Relaxed structures: Fd-3m LaMg2(100) on P4/nmm TaMoN(001)

1 cell of LaMg2(100) on 4 of TaMoN(001), with [01-1] along [100]; the film is strained by −0.8% and −0.8% in the plane and +0.6% along its normal. The learned potential PET-MAD placed the film on the substrate, for up to three pairs of terminations. DFT then relaxed up to 6 Å on each side of the interface, with the rest of the substrate held and the rest of the film rigid, and the same atoms of each slab alone.

The interface (6 La, 12 Mg, 16 Mo, 16 N and 16 Ta atoms), relaxed in r2SCAN+rVV10:
66
Lattice="6.1437 0 0 0 6.1437 0 0 0 40.32" pbc="T T F"
N 3.069 1.529 6.652
N 6.141 1.529 6.652
N 3.069 4.601 6.652
N 6.141 4.601 6.652
Ta 1.534 3.066 7.015
Ta 4.606 3.066 7.015
Ta 1.534 6.137 7.015
Ta 4.606 6.137 7.015
Mo 3.067 1.532 8.847
Mo 6.139 1.532 8.847
Mo 3.067 4.604 8.847
Mo 6.139 4.604 8.847
Mo 1.53 3.068 10.332
Mo 4.602 3.068 10.332
Mo 1.53 6.14 10.332
Mo 4.602 6.14 10.332
Ta 0 1.536 12.168
Ta 3.072 1.536 12.168
Ta 0 4.608 12.168
Ta 3.072 4.608 12.168
N 1.536 0 12.506
N 4.608 0 12.506
N 1.536 3.072 12.506
N 4.608 3.072 12.506
N 0 1.536 14.423
N 3.072 1.536 14.423
N 0 4.608 14.423
N 3.072 4.608 14.423
Ta 1.536 0 14.761
Ta 4.608 0 14.761
Ta 1.536 3.072 14.761
Ta 4.608 3.072 14.761
Mo 0 1.533 16.61
Mo 3.072 1.532 16.609
Mo 0 4.612 16.61
Mo 3.072 4.613 16.609
Mo 1.543 0.001 18.119
Mo 4.602 0.001 18.119
Mo 1.548 3.073 18.073
Mo 4.597 3.073 18.073
Ta 0 1.544 19.966
Ta 3.072 1.488 20.043
Ta 0 4.603 19.966
Ta 3.072 4.658 20.043
N 1.547 3.073 20.202
N 4.598 3.073 20.202
N 1.51 0.001 20.342
N 4.635 0.001 20.341
Mg 1.469 3.074 22.296
Mg 4.677 3.074 22.295
La 0.002 0.002 22.848
Mg 3.074 1.536 24.258
Mg 3.073 4.614 24.257
La 0.002 3.075 25.463
Mg 1.533 0.003 26.404
Mg 4.614 0.003 26.404
La 3.074 3.075 27.557
Mg 0.001 1.539 28.657
Mg 0.002 4.612 28.659
La 3.075 0.004 29.714
Mg 1.536 3.077 30.814
Mg 4.607 3.078 30.82
La 6.142 0.006 31.967
Mg 3.067 1.524 33.023
Mg 3.065 4.63 33.026
La 6.141 3.076 33.8

The strained slab of Fd-3m LaMg2(100) alone (6 La and 12 Mg atoms), relaxed in r2SCAN+rVV10:
18
Lattice="6.1437 0 0 0 6.1437 0 0 0 25.6" pbc="T T F"
Mg 1.531 3.079 6.952
Mg 4.624 3.079 6.952
La 0.009 0.008 7.979
Mg 3.079 1.529 9.047
Mg 3.078 4.632 9.046
La 0.007 3.081 10.103
Mg 1.534 0.009 11.218
Mg 4.623 0.008 11.22
La 3.08 3.081 12.341
Mg 0.007 1.544 13.44
Mg 0.008 4.617 13.442
La 3.081 0.009 14.497
Mg 1.542 3.083 15.597
Mg 4.613 3.083 15.604
La 0.004 0.012 16.75
Mg 3.073 1.53 17.806
Mg 3.071 4.636 17.809
La 0.003 3.081 18.584

The interface (6 La, 12 Mg, 16 Mo, 16 N and 16 Ta atoms), relaxed in r2SCAN+rVV10:
66
Lattice="6.1437 0 0 0 6.1437 0 0 0 40.32" pbc="T T F"
N 3.069 1.529 6.732
N 6.141 1.529 6.732
N 3.069 4.601 6.732
N 6.141 4.601 6.732
Ta 1.534 3.066 7.095
Ta 4.606 3.066 7.095
Ta 1.534 6.137 7.095
Ta 4.606 6.137 7.095
Mo 3.067 1.532 8.926
Mo 6.139 1.532 8.926
Mo 3.067 4.604 8.926
Mo 6.139 4.604 8.926
Mo 1.53 3.068 10.412
Mo 4.602 3.068 10.412
Mo 1.53 6.14 10.412
Mo 4.602 6.14 10.412
Ta 0 1.536 12.248
Ta 3.072 1.536 12.248
Ta 0 4.608 12.248
Ta 3.072 4.608 12.248
N 1.536 0 12.586
N 4.608 0 12.586
N 1.536 3.072 12.586
N 4.608 3.072 12.586
N 0 1.536 14.502
N 3.072 1.536 14.502
N 0 4.608 14.502
N 3.072 4.608 14.502
Ta 1.536 0 14.841
Ta 4.608 0 14.841
Ta 1.536 3.072 14.841
Ta 4.608 3.072 14.841
Mo 0 1.536 16.692
Mo 3.067 1.534 16.687
Mo 0 4.609 16.692
Mo 3.067 4.61 16.687
Mo 1.548 0.001 18.188
Mo 4.603 0.001 18.172
Mo 1.545 3.072 18.177
Mo 4.585 3.072 18.151
Ta 0.025 1.578 20.035
Ta 0.024 4.568 20.035
Ta 3.066 1.51 20.15
Ta 3.066 4.636 20.149
N 4.626 0.001 20.297
N 4.596 3.073 20.302
N 1.511 0.001 20.413
N 1.548 3.073 20.372
La 5.509 0.001 22.622
Mg 1.331 3.074 22.613
Mg 4.373 3.073 22.569
La 2.818 0.003 23.919
Mg 5.943 1.614 25.291
Mg 5.943 4.538 25.293
La 2.868 3.077 26.12
Mg 1.329 0.005 27.367
Mg 4.402 0.005 27.371
La 5.938 3.078 28.473
Mg 2.866 1.539 29.541
Mg 2.868 4.614 29.539
La 5.934 0.005 30.724
Mg 1.349 3.078 31.718
Mg 4.381 3.075 31.715
La 2.87 0.003 32.751
Mg 5.939 1.532 33.783
Mg 5.937 4.623 33.787

The strained slab of Fd-3m LaMg2(100) alone (6 La and 12 Mg atoms), relaxed in r2SCAN+rVV10:
18
Lattice="6.1437 0 0 0 6.1437 0 0 0 25.6" pbc="T T F"
La 5.927 0.008 6.966
Mg 1.356 3.08 7.748
Mg 4.357 3.08 7.749
La 2.858 0.007 8.819
Mg 5.93 1.533 9.96
Mg 5.93 4.627 9.961
La 2.857 3.081 11.055
Mg 1.324 0.008 12.164
Mg 4.396 0.008 12.167
La 5.932 3.081 13.269
Mg 2.86 1.542 14.338
Mg 2.863 4.617 14.335
La 5.929 0.008 15.52
Mg 1.343 3.081 16.514
Mg 4.376 3.079 16.511
La 2.865 0.007 17.547
Mg 5.934 1.535 18.579
Mg 5.932 4.627 18.583

The interface (6 La, 12 Mg, 16 Mo, 16 N and 16 Ta atoms), relaxed in r2SCAN+rVV10:
66
Lattice="6.1437 0 0 0 6.1437 0 0 0 40.96" pbc="T T F"
N 3.069 1.529 6.557
N 6.141 1.529 6.557
N 3.069 4.601 6.557
N 6.141 4.601 6.557
Ta 1.534 3.066 6.92
Ta 4.606 3.066 6.92
Ta 1.534 6.137 6.92
Ta 4.606 6.137 6.92
Mo 3.067 1.532 8.751
Mo 6.139 1.532 8.751
Mo 3.067 4.604 8.751
Mo 6.139 4.604 8.751
Mo 1.53 3.068 10.237
Mo 4.602 3.068 10.237
Mo 1.53 6.14 10.237
Mo 4.602 6.14 10.237
Ta 0 1.536 12.072
Ta 3.072 1.536 12.072
Ta 0 4.608 12.072
Ta 3.072 4.608 12.072
N 1.536 0 12.411
N 4.608 0 12.411
N 1.536 3.072 12.411
N 4.608 3.072 12.411
N 0 1.536 14.327
N 3.072 1.536 14.327
N 0 4.608 14.327
N 3.072 4.608 14.327
Ta 1.536 0 14.665
Ta 4.608 0 14.665
Ta 1.536 3.072 14.665
Ta 4.608 3.072 14.665
Mo 0.004 1.539 16.517
Mo 3.066 1.539 16.517
Mo 0.005 4.608 16.513
Mo 3.066 4.608 16.513
Mo 1.536 3.079 18.026
Mo 4.607 3.086 17.97
Mo 1.535 6.132 18.017
Mo 4.607 6.131 17.968
Ta 3.098 1.496 19.862
Ta 6.117 1.497 19.862
Ta 0.03 4.634 19.962
Ta 3.041 4.634 19.962
N 4.608 3.079 20.071
N 4.608 6.13 20.137
N 1.536 0.03 20.247
N 1.536 3.048 20.204
Mg 4.607 2.991 22.12
La 1.536 2.073 22.665
Mg 3.101 5.094 23.634
Mg 6.114 5.095 23.633
La 4.607 1.982 25.157
Mg 1.535 0.417 25.951
Mg 1.535 3.524 25.971
La 4.607 5.053 26.987
Mg 3.071 1.968 28.227
Mg 6.143 1.968 28.23
La 1.533 5.048 29.27
Mg 4.609 0.423 30.398
Mg 4.606 3.503 30.392
La 1.531 1.994 31.52
Mg 0.002 5.022 32.602
Mg 3.063 5.026 32.602
La 4.614 1.932 33.52
Mg 1.541 3.184 34.532

The strained slab of Fd-3m LaMg2(100) alone (6 La and 12 Mg atoms), relaxed in r2SCAN+rVV10:
18
Lattice="6.1437 0 0 0 6.1437 0 0 0 25.92" pbc="T T F"
Mg 4.598 3.367 6.559
La 1.527 2.093 7.604
Mg 3.066 5.185 8.539
Mg 6.132 5.185 8.539
La 4.601 2.124 9.619
Mg 1.528 0.594 10.747
Mg 1.529 3.643 10.752
La 4.601 5.212 11.887
Mg 3.068 2.126 12.967
Mg 6.14 2.126 12.971
La 1.531 5.206 14.01
Mg 4.606 0.58 15.139
Mg 4.603 3.661 15.132
La 1.528 2.152 16.26
Mg 3.06 5.184 17.342
Mg 6.143 5.179 17.342
La 4.611 2.09 18.261
Mg 1.538 3.342 19.273
